Relaxed structures: amorphous La46Ta45Hf9 oxide

A learned potential made each cell by melting and quenching, and DFT then relaxed it at 0 K.

A cell of the glass, with its volume free (Hf3La15O66Ta15), relaxed in r2SCAN+rVV10:
99
Lattice="11.3243 0 0 0 11.3243 0 0 0 11.3243" pbc="T T T"
O 3.351 5.033 0.249
O 9.483 0.212 0.259
Ta 7.86 4.518 0.27
La 1.979 8.694 0.293
La 7.112 10.662 0.325
O 6.511 3.102 0.39
O 9.367 3.315 0.48
Ta 1.452 5.275 0.778
O 6.187 5.645 0.752
O 3.178 10.768 0.794
O 10.979 9.201 0.969
Ta 5.278 7.19 1.318
La 9.198 7.55 1.412
O 6.704 8.329 1.359
O 10.963 5.407 1.523
La 4.559 3.671 1.615
O 0.083 2.282 1.848
O 1.899 6.889 1.96
O 5.736 11.169 2.144
O 8.312 4.842 2.177
O 2.106 4.022 2.254
O 3.852 8.704 2.268
La 10.427 0.014 2.377
Hf 10.04 3.799 2.354
Ta 3.971 11.013 2.458
O 3.542 1.56 2.766
O 4.515 6.193 2.845
O 8.757 9.806 2.767
Hf 1.651 2.282 3.11
O 1.199 0.305 3.299
O 9.351 2.035 3.501
Ta 2.761 7.642 3.49
O 8.374 7.402 3.571
O 4.761 3.785 4.058
O 10.704 4.814 4.129
O 1.356 8.628 4.06
O 3.622 10.322 4.233
O 2.385 5.839 4.516
Ta 8.133 9.08 4.478
O 6.316 9.264 4.682
O 6.757 1.626 4.827
Ta 4.623 5.49 4.807
O 1.117 3.019 4.915
O 4.126 7.576 4.981
Ta 8.504 1.603 5.158
La 8.82 5.881 5.248
Ta 0.874 5.023 5.303
O 8.982 10.904 5.251
O 6.353 5.816 5.398
La 1.471 10.686 5.384
O 8.805 3.406 5.841
Ta 4.623 9.429 5.792
O 8.711 8.124 6.003
La 4.741 2.256 6.053
O 5.045 11.227 6.22
O 11.056 1.012 6.332
O 0.027 6.347 6.278
O 2.451 1.382 6.463
O 4.119 4.699 6.461
O 2.877 9.321 6.632
O 11.232 9.651 6.862
Ta 0.936 2.317 7.108
O 1.333 4.224 7.081
O 8.527 1.229 7.19
Ta 9.868 10.878 7.267
O 5.477 8.888 7.392
O 6.6 3.059 7.542
O 8.456 5.318 7.618
Ta 8.52 3.382 7.843
La 5.922 5.565 7.845
La 1.458 7.95 7.951
O 8.502 9.823 7.992
La 6.516 11.111 8.041
O 10.369 2.96 8.218
O 3.625 6.773 8.426
O 4.767 1.478 8.517
O 1.544 2.027 8.856
La 8.751 7.571 8.892
O 10.394 0.09 8.997
O 6.489 7.308 9.247
La 2.735 4.676 9.313
Hf 4.707 8.34 9.279
O 4.991 4.228 9.423
O 2.783 9.259 9.441
O 11.055 8.632 9.473
O 7.803 3.726 9.659
La 3.119 0.327 9.872
O 7.079 1.062 9.924
Ta 5.81 2.521 9.852
O 5.421 10.154 9.932
La 10.923 2.09 10.491
O 1.418 6.534 10.587
Ta 10.49 10.098 10.593
O 1.027 3.888 10.85
O 8.744 9.095 10.777
O 8.667 6.101 10.88
O 0.803 11.122 10.884
O 4.34 2.033 11.001
O 4.266 7.689 11.169

A cell of the glass, with its volume free (Hf3La15O66Ta15), relaxed in r2SCAN+rVV10:
99
Lattice="11.3405 0 0 0 11.3405 0 0 0 11.3405" pbc="T T T"
La 0.785 2.199 0.207
La 1.46 6.66 0.432
O 1.257 9.09 0.4
La 4.628 1.347 0.61
O 9.852 1.433 0.566
O 4.06 9.952 0.729
La 5.65 6.925 0.756
O 3.55 5.425 0.927
O 9.058 9.575 0.985
O 0.642 4.374 1.189
O 7.176 1.197 1.292
O 2.713 2.627 1.728
O 5.242 3.422 1.671
Hf 2.318 10.231 1.731
La 7.558 3.715 2.178
La 9.311 7.373 2.23
O 7.149 5.986 2.342
O 0.982 0.309 2.385
Ta 3.696 4.241 2.478
La 9.813 11.279 2.537
O 3.693 0.245 2.685
O 0.212 6.7 2.749
O 9.665 4.752 2.82
O 5.796 8.137 2.871
Ta 0.203 4.737 2.967
O 2.675 8.928 3.209
O 2.157 5.225 3.409
Hf 2.33 1.512 3.526
O 9.961 9.311 3.505
O 0.614 2.813 3.639
O 4.908 5.288 3.598
O 3.61 2.953 4.121
Ta 6.349 6.606 4.085
La 4.91 9.876 4.088
O 7.752 11.304 4.063
O 7.225 2.901 4.262
O 8.133 7.296 4.409
O 9.892 1.409 4.497
La 1.626 7.409 4.587
O 2.511 0.291 5.147
O 11.103 4.723 5.117
Ta 7.905 1.415 5.234
O 5.128 7.556 5.306
Ta 10.887 2.843 5.385
O 6.792 5.313 5.479
La 8.773 9.408 5.51
La 5.19 3.614 5.743
O 10.681 7.566 5.677
O 6.468 9.754 5.955
O 6.13 1.498 6.07
O 9.224 3.06 6.287
La 8.999 5.69 6.293
O 1.253 9.466 6.318
O 4.018 9.607 6.43
O 0.687 2.092 6.646
O 8.378 0.358 6.805
Ta 2.593 10.731 6.792
O 1.775 7.154 7.031
Ta 5.82 8.321 7.028
O 7.484 7.551 7.145
Ta 11.297 8.219 7.348
O 10.242 9.754 7.372
O 3.529 0.983 7.596
O 2.94 3.697 7.609
O 4.446 7.019 7.921
O 5.918 3.629 8.125
O 10.407 6.677 8.102
La 6.231 0.671 8.235
La 10.209 0.785 8.205
O 1.332 0.016 8.339
Ta 2.149 2.181 8.32
Ta 2.758 7.505 8.634
O 5.836 9.41 8.66
O 8.453 5.112 8.764
O 3.045 9.55 8.907
O 8.373 2.16 9.069
O 0.895 8.426 9.172
O 0.446 2.386 9.265
O 9.153 8.591 9.435
Ta 7.24 3.842 9.491
La 4.051 4.549 9.595
O 2.18 5.977 9.554
Hf 9.334 6.633 9.844
O 4.712 0.106 9.961
O 2.964 2.533 10.034
Ta 1.157 10.227 10.066
O 7.927 11.142 10.1
O 10.832 10.899 10.186
O 6.237 2.193 10.332
Ta 4.593 9.609 10.251
O 6.147 5.084 10.473
O 3.833 7.74 10.475
Ta 8.113 9.309 10.786
Ta 8.145 1.539 11.076
O 2.085 0.142 11.188
O 8.277 3.516 11.24
O 6.242 9.127 11.194
O 10.591 6.508 11.292
O 7.963 7.292 11.273

A cell of the glass, with its volume free (Hf3La15O66Ta15), relaxed in r2SCAN+rVV10:
99
Lattice="11.3313 0 0 0 11.3313 0 0 0 11.3313" pbc="T T T"
Hf 4.404 11.188 0.075
O 3.171 5.703 0.241
Ta 7.193 3.543 0.288
O 7.849 8.053 0.472
O 5.8 9.711 0.55
O 5.568 4.508 0.727
O 10.416 8.929 0.74
Ta 8.918 0.999 0.913
La 0.908 2.017 1.284
O 8.363 4.619 1.309
O 3.112 3.317 1.495
O 0.305 5.078 1.471
O 3.14 8.32 1.543
La 9.587 6.554 1.626
O 0.946 10.696 1.587
O 7.303 2.205 1.656
O 4.914 0.732 1.871
O 8.112 10.872 1.888
Ta 4.153 5.141 1.955
Hf 7.104 9.205 2.028
O 9.966 1.913 2.098
Ta 3.951 2.087 2.745
O 5.235 6.512 2.677
Ta 0.37 9.426 2.839
O 2.325 1.232 2.987
O 2.595 5.754 3.098
O 0.102 7.5 3.077
O 8.119 7.726 3.11
O 4.811 3.857 3.253
Ta 0.703 5.155 3.361
La 8.574 3.339 3.593
O 0.885 3.369 3.586
O 10.068 5.291 3.645
O 5.832 8.995 3.587
O 10.344 10.286 3.767
La 3.437 7.976 3.95
O 1.758 9.564 4.006
Ta 6.626 7.09 4.331
O 7.35 5.359 4.471
O 4.231 1.742 4.623
La 6.019 0.278 4.87
O 9.955 1.783 4.892
O 6.923 2.359 4.868
O 8.079 10.691 5.238
Ta 9.846 0.041 5.35
La 1.804 1.69 5.335
O 5.016 6.597 5.27
O 0.616 5.591 5.427
La 9.819 6.961 5.403
La 5.46 4.027 5.633
O 3.017 3.886 5.744
O 7.492 7.861 5.795
O 0.443 11.142 5.9
O 4.22 8.891 6.185
O 10.225 9.006 6.535
O 2.792 6.507 6.625
Ta 1.825 4.794 6.763
O 6.083 0.18 7.247
O 2.957 0.892 7.172
O 0.843 3.131 7.156
O 9.635 0.094 7.323
O 9.034 5.883 7.27
Ta 4.453 7.244 7.262
La 7.87 9.62 7.426
O 5.582 5.747 7.614
Ta 0.131 10.181 7.557
O 4.978 2.947 7.816
O 1.676 9.302 7.956
La 3.851 10.316 7.964
O 7.855 2.235 8.18
O 5.731 8.697 8.357
Ta 6.156 1.717 8.553
O 2.436 4.63 8.659
O 0.6 0.348 8.778
La 10.129 2.045 8.971
La 2.405 2.157 8.983
O 3.673 7.159 8.989
Ta 8.846 5.751 9.096
O 8.056 7.657 9.214
O 10.532 9.377 9.202
O 10.201 4.469 9.285
O 5.2 0.31 9.689
La 4.847 4.962 9.664
O 7.414 4.864 9.948
O 7.994 10.023 10.033
O 5.906 2.684 10.28
Hf 6.391 8.544 10.262
O 9.986 6.76 10.434
O 0.765 2.916 10.457
La 0.83 5.3 10.477
Ta 9.359 8.715 10.511
O 3.546 9.567 10.452
O 1.481 7.677 10.664
La 1.036 10.158 10.711
O 8.543 2.281 10.805
O 5.253 7.114 10.935
O 2.645 0.743 11.052
Ta 3.295 7.681 11.145
O 10.353 0.45 11.171

A cell of the glass, with its volume free (Hf3La15O66Ta15), relaxed in r2SCAN+rVV10:
99
Lattice="11.1314 0 0 0 11.1314 0 0 0 11.1314" pbc="T T T"
O 3.549 7.313 0.018
La 3.29 4.672 0.309
O 9.686 5.507 0.307
Ta 8.505 1.74 0.652
O 6.796 2.985 0.681
O 10.319 9.375 0.796
O 3.17 1.327 0.873
La 7.789 9.609 0.946
O 3.784 9.836 0.852
Ta 5.276 1.673 0.971
O 1.086 3.183 1.238
Ta 4.751 8.185 1.166
La 7.37 5.232 1.34
O 8.578 7.415 1.324
O 9.388 3.246 1.451
Hf 0.162 4.999 1.516
O 0.163 7.088 1.454
O 0.957 0.564 1.784
O 7.11 0.929 1.826
O 9.625 0.631 1.951
O 2.064 5.647 2.078
O 4.471 3.405 2.183
O 5.698 6.761 2.238
O 1.538 9.417 2.23
Hf 2.835 10.989 2.258
O 5.943 9.284 2.501
Ta 10.747 10.129 2.574
O 4.72 0.909 2.816
Hf 1.695 7.461 2.85
O 3.639 7.997 2.904
La 10.943 2.217 3.106
O 8.93 9.677 3.221
O 10.666 4.993 3.43
Ta 3.709 2.621 3.733
O 11.077 8.381 3.71
La 9.081 7.083 3.783
O 2.064 3.459 3.901
O 7.474 5.33 3.868
Ta 5.522 7.762 3.955
O 2.636 0.911 4.088
La 6.776 10.865 4.134
O 0.24 11.034 4.362
O 7.179 8.117 4.679
O 1.847 6.893 4.838
O 4.817 9.33 4.839
O 7.571 1.887 5.089
O 4.766 6.417 5.122
O 4.708 3.108 5.202
O 10.439 2.526 5.401
La 0.681 4.541 5.595
La 6.513 4.62 5.761
Ta 1.747 0.584 5.923
O 2.497 9.745 5.908
La 0.273 8.884 5.966
Ta 3.123 6.749 6.24
O 9.884 6.838 6.267
Ta 8.878 2.163 6.351
O 1.728 2.38 6.421
O 2.946 4.965 6.527
O 6.095 10.748 6.494
Ta 4.368 9.977 6.696
O 3.514 0.642 6.842
O 8.51 3.817 7.1
O 4.256 7.965 7.22
O 0.563 11.004 7.199
O 1.606 7.378 7.416
O 9.543 9.21 7.441
O 7.265 7.052 7.558
O 8.952 0.882 7.692
La 3.6 2.96 7.867
O 0.512 4.726 7.947
Ta 9.027 7.461 7.871
O 5.515 4.651 8.153
O 5.916 2.229 8.279
O 4.576 9.997 8.61
La 6.718 0.227 8.776
Ta 1.225 6.149 8.996
O 3.067 5.794 9.08
O 10.123 6.416 9.103
La 5.516 6.806 9.151
La 10.325 10.658 9.289
La 9.806 3.999 9.452
Ta 6.363 3.637 9.672
O 7.7 5.034 9.742
O 2.102 2.761 9.783
O 8.007 2.46 9.867
O 8.896 8.456 9.853
La 2.723 9.292 9.925
O 0.715 7.936 9.969
O 1.38 11.084 10.176
O 4.702 2.845 10.509
O 8.472 0.122 10.596
O 10.568 1.805 10.58
O 0.941 5.224 10.633
O 5.661 0.355 10.9
O 5.534 5.202 10.875
O 6.084 8.329 10.955
Ta 1.326 1.691 11.066
Ta 10.08 7.425 11.073

A cell of the glass, with its volume free (Hf3La16O65Ta14), relaxed in r2SCAN+rVV10:
98
Lattice="11.2568 0 0 0 11.2568 0 0 0 11.2568" pbc="T T T"
O 1.67 0.416 0.055
O 1.519 8.631 0.053
La 5.371 2.297 0.217
La 10.926 10.229 0.23
O 10.311 7.693 0.275
O 5.534 10.96 0.324
O 1.004 5.821 0.461
O 7.803 6.171 0.708
Ta 5.909 6.561 0.831
Ta 8.95 2.485 0.925
O 5.411 4.742 0.854
La 3.621 9.375 0.864
O 10.275 1.186 1.021
La 3.045 4.976 1.22
O 4.048 7.093 1.158
Ta 7.14 10.534 1.154
O 6.421 8.657 1.389
O 7.421 1.214 1.537
O 0.529 3.459 1.517
O 3.549 2.653 1.989
La 1.304 1.298 2.141
La 9.782 6.437 2.09
O 8.767 3.472 2.454
O 2.417 10.402 2.601
O 6.096 6.701 2.937
O 11.113 10.326 2.918
O 0.746 7.669 2.996
O 7.425 10.361 3.09
Ta 6.702 8.44 3.42
O 8.541 8.045 3.509
O 5.583 3.804 3.612
O 4.972 9.479 3.585
O 2.963 5.122 3.652
O 0.036 5.32 3.74
Ta 1.269 9.38 3.765
La 7.226 1.925 3.854
Ta 3.878 2.943 3.87
O 9.615 1.225 4.074
Ta 1.567 6.315 4.228
O 1.998 2.346 4.253
O 2.839 7.924 4.348
O 4.665 1.385 4.352
La 10.744 3.088 4.577
La 9.416 10.335 4.82
La 5.199 5.693 4.908
O 8.431 3.459 5.097
O 6.044 8.099 5.339
Ta 4.161 9.304 5.327
O 2.463 10.281 5.257
O 0.189 9.176 5.366
O 7.589 5.97 5.542
O 7.375 0.817 5.926
O 3.975 3.783 5.854
O 1.463 6.286 6.052
La 2.894 1.242 6.304
O 4.781 10.684 6.366
O 10.309 4.673 6.531
Ta 8.456 4.583 6.562
O 8.529 8.623 6.628
O 0.512 2.226 6.699
Ta 7.166 7.411 6.982
O 3.706 8.311 6.999
O 9.85 11.188 7.011
O 6.625 3.756 7.108
O 5.442 6.103 7.282
Ta 7.033 1.736 7.449
La 1.343 9.063 7.448
O 5.13 1.815 7.504
La 1.237 4.626 7.714
O 8.77 2.75 7.882
Ta 4.629 3.886 7.854
Hf 10.442 1.539 8.037
O 8.187 6.08 8.012
O 2.921 2.847 8.124
O 2.178 0.039 8.262
O 6.334 8.513 8.263
O 3.467 5.268 8.542
Hf 4.226 7.203 8.698
La 8.842 9.858 8.676
O 7.155 0.39 8.751
La 4.906 10.641 8.765
O 2.03 7.291 8.963
O 10.931 8.585 9.109
O 0.296 2.711 9.433
O 10.418 0.188 9.524
O 5.516 3.703 9.493
O 0.031 5.466 9.524
Hf 2.173 1.53 9.712
O 4.039 8.88 9.853
O 4.06 1.18 10.046
La 7.63 4.875 9.982
O 5.703 6.633 10.189
Ta 0.564 7.315 10.322
O 7.601 2.713 10.812
O 2.274 3.458 10.764
Ta 0.395 4.057 10.958
O 9.709 4.033 11.191
O 8.456 10.126 11.205

A cell of the glass, with its volume free (Hf3La15O66Ta15), relaxed in r2SCAN+rVV10:
99
Lattice="11.3014 0 0 0 11.3014 0 0 0 11.3014" pbc="T T T"
O 0.359 4.618 0.013
La 7.724 8.776 0.131
La 9.544 2.259 0.281
O 0.596 2.133 0.827
O 3.168 8.919 0.91
O 7.564 5.33 1.096
O 7.347 2.117 1.233
O 3.76 5.973 1.241
O 6.1 10.317 1.236
Ta 4.265 10.564 1.189
O 3.909 1.116 1.299
O 5.871 7.679 1.259
Ta 11.2 10.099 1.354
O 9.846 0.28 1.603
Ta 5.676 5.863 1.59
Ta 2.224 7.169 1.557
La 10.003 6.333 1.735
O 0.506 8.254 1.795
Ta 0.947 3.633 2.002
O 10.085 3.953 2.039
O 5.472 3.859 2.115
O 1.147 5.65 2.203
O 2.644 3.206 2.513
O 1.134 10.875 2.525
O 8.114 7.387 2.72
Ta 6.8 2.821 2.9
O 9.934 9.508 2.856
O 4.059 10.396 3.096
O 2.737 7.738 3.313
La 6.037 8.933 3.419
O 5.741 6.314 3.498
Ta 9.208 11.243 3.464
O 8.659 1.862 3.654
O 0.361 2.885 3.689
La 3.129 1.253 3.76
O 5.653 1.715 3.834
O 7.677 4.196 3.902
O 7.513 10.71 3.977
Hf 9.81 3.631 4.125
O 9.713 5.663 4.312
Hf 7.778 6.283 4.346
La 0.774 9.164 4.267
O 10.285 11.116 4.955
La 3.762 6.598 5.093
O 7.664 8.194 5.172
O 1.85 10.913 5.463
O 4.191 4.229 5.684
O 4.787 8.778 5.674
La 6.572 0.847 5.838
O 4.377 0.234 5.9
O 10.498 8.333 5.912
O 10.135 3.138 6.015
O 1.842 5.457 6.013
O 6.574 5.863 6.018
O 2.177 8.317 6.011
Ta 3.36 9.948 6.297
O 1.987 2.425 6.418
O 6.638 3.063 6.6
Ta 8.761 8.873 6.574
La 0.004 1.139 6.651
Ta 2.719 4.013 6.919
Ta 5.675 4.635 7.136
O 7.367 10.234 7.085
La 0.525 6.972 7.243
O 8.76 1.112 7.259
O 4.407 6.182 7.554
O 8.327 7.605 7.729
La 8.675 3.398 7.802
O 9.78 9.979 8.033
La 5.821 8.209 8.123
O 3.478 9.758 8.12
O 4.184 3.688 8.188
O 10.324 5.484 8.249
O 1.649 4.785 8.577
O 6.903 4.847 8.638
O 0.8 0.178 8.696
Ta 8.126 0.076 8.806
O 0.909 8.694 8.955
O 11.063 2.677 9.068
O 7.184 1.586 9.409
Ta 11.258 4.447 9.51
Ta 11.042 10.112 9.481
O 7.091 9.992 9.609
O 4.23 7.82 9.744
O 9.605 0.345 9.986
La 3.567 5.526 10.007
O 6.834 7.192 9.975
O 9.061 4.135 10.129
Hf 2.758 8.999 10.1
Ta 7.669 5.569 10.439
La 2.055 1.369 10.5
O 3.696 10.809 10.577
O 3.348 3.182 10.655
O 9.128 6.716 10.934
O 1.928 7.155 10.911
O 5.703 4.935 10.962
La 5.421 2.521 11.075
O 10.105 9.36 11.085
O 1.042 10.447 11.068
